Relaxed surfaces of CsLaSr2Ni8P8 (P4mm)

Miller indices refer to the conventional cell with roughly a = 3.9 Å, c = 23.4 Å. A slab's termination, or an adsorbate's site, needn't be the most stable one. Unless it was free, the lattice is the bulk crystal's, which may come from another functional.

A (001) slab (2 Cs, 2 La, 16 Ni, 16 P and 4 Sr atoms), relaxed in r2SCAN with the first 26 atoms held:
40
Lattice="5.4881 0 0 0 5.4881 0 0 0 39.8503" pbc="T T F"
P 0 0 12.787
P 2.744 2.744 12.787
La 2.744 0 14.366
La 0 2.744 14.366
P 0 0 15.89
P 2.744 2.744 15.89
Ni 1.372 1.372 17.027
Ni 4.116 1.372 17.027
Ni 1.372 4.116 17.027
Ni 4.116 4.116 17.027
P 2.744 0 18.112
P 0 2.744 18.112
Sr 0 0 19.801
Sr 2.744 2.744 19.801
P 2.744 0 21.5
P 0 2.744 21.5
Ni 1.372 1.372 22.596
Ni 4.116 1.372 22.596
Ni 1.372 4.116 22.596
Ni 4.116 4.116 22.596
P 0 0 23.696
P 2.744 2.744 23.696
Sr 2.744 0 25.366
Sr 0 2.744 25.366
P 0 0 27.085
P 2.744 2.744 27.085
Cs 0 0 8.487
P 2.744 0 10.593
P 0 2.744 10.593
Ni 1.373 1.373 11.667
Ni 4.115 1.373 11.667
Ni 1.373 4.115 11.667
Ni 4.115 4.115 11.667
Ni 1.371 1.371 28.163
Ni 4.117 1.371 28.163
Ni 1.371 4.117 28.163
Ni 4.117 4.117 28.163
P 2.744 0 29.241
P 0 2.744 29.241
Cs 2.744 2.744 31.343

A (001) slab (1 Cs, 1 La, 8 Ni, 8 P and 2 Sr atoms), relaxed in r2SCAN with the first 11 atoms held:
20
Lattice="3.8807 0 0 0 3.8807 0 0 0 37.4259" pbc="T T F"
P 0 0 12.787
La 1.94 1.94 14.366
P 0 0 15.89
Ni 1.94 0 17.027
Ni 0 1.94 17.027
P 1.94 1.94 18.112
Sr 0 0 19.801
P 1.94 1.94 21.5
Ni 1.94 0 22.596
Ni 0 1.94 22.596
P 0 0 23.696
Cs 0 0 8.513
P 1.94 1.94 10.577
Ni 1.94 0 11.673
Ni 0 1.94 11.673
Sr 1.94 1.94 25.376
P 0 0 27.114
Ni 1.94 0 28.198
Ni 0 1.94 28.198
P 1.94 1.94 29.24
